Relaxed crystal structures

Mg3TeSe2 (Cc), relaxed in r2SCAN+rVV10:
{"group": "Cc", "cell": {"a": 7.461, "b": 12.939, "c": 7.452, "beta": 109.3}, "sites": [["Mg", "4a", 0, 0.0824, 0], ["Mg", "4a", 0.0262, 0.239, 0.5018], ["Mg", "4a", 0.031, 0.4057, 0.0222], ["Te", "4a", 0.3934, 0.086, 0.1308], ["Se", "4a", 0.3928, 0.2544, 0.6339], ["Se", "4a", 0.3947, 0.4175, 0.1332]]}

Mg4CdTe5 (P3m1), relaxed in r2SCAN+rVV10:
{"group": "P3m1", "cell": {"a": 4.57, "c": 37.234}, "sites": [["Mg", "1a", 0, 0, 0], ["Mg", "1a", 0, 0, 0.199], ["Mg", "1a", 0, 0, 0.3981], ["Mg", "1a", 0, 0, 0.5997], ["Mg", "1a", 0, 0, 0.8012], ["Mg", "1b", "1/3", "2/3", 0.0995], ["Mg", "1b", "1/3", "2/3", 0.2986], ["Mg", "1b", "1/3", "2/3", 0.9005], ["Cd", "1b", "1/3", "2/3", 0.498], ["Cd", "1b", "1/3", "2/3", 0.6995], ["Te", "1a", 0, 0, 0.124], ["Te", "1a", 0, 0, 0.323], ["Te", "1a", 0, 0, 0.5247], ["Te", "1a", 0, 0, 0.7261], ["Te", "1a", 0, 0, 0.925], ["Te", "1b", "1/3", "2/3", 0.0245], ["Te", "1b", "1/3", "2/3", 0.2235], ["Te", "1b", "1/3", "2/3", 0.4221], ["Te", "1b", "1/3", "2/3", 0.6236], ["Te", "1b", "1/3", "2/3", 0.8254]]}

Cs2Mg3Te4 (Ibam), relaxed in r2SCAN+rVV10:
{"group": "Ibam", "cell": {"a": 6.662, "b": 12.961, "c": 15.572}, "sites": [["Cs", "8j", 0.2315, 0.3792, 0], ["Mg", "4a", 0, 0, 0.25], ["Mg", "8g", 0, 0.2671, 0.25], ["Te", "16k", 0.2265, 0.1311, 0.1451]]}

Mg2Cd2Te3Se (Cm), relaxed in r2SCAN+rVV10:
{"group": "Cm", "cell": {"a": 14.902, "b": 4.504, "c": 7.767, "beta": 100.34}, "sites": [["Mg", "2a", 0.008, 0, 0.024], ["Mg", "2a", 0.237, 0.5, 0.2486], ["Cd", "2a", 0.5017, 0, 0.4888], ["Cd", "2a", 0.7547, 0.5, 0.7548], ["Se", "2a", 0.0618, 0.5, 0.1824], ["Te", "2a", 0.3088, 0, 0.4286], ["Te", "2a", 0.5623, 0.5, 0.6954], ["Te", "2a", 0.8187, 0, 0.9546]]}

AgMg2InTe4 (Pmn21), relaxed in r2SCAN+rVV10:
{"group": "Pmn2_1", "cell": {"a": 9.152, "b": 7.829, "c": 7.473}, "sites": [["Mg", "4b", 0.2512, 0.3319, 0], ["Ag", "2a", 0, 0.8384, 0.0024], ["In", "2a", 0, 0.1717, 0.4995], ["Te", "4b", 0.2523, 0.3332, 0.3737], ["Te", "2a", 0, 0.835, 0.3753], ["Te", "2a", 0, 0.1731, 0.8745]]}
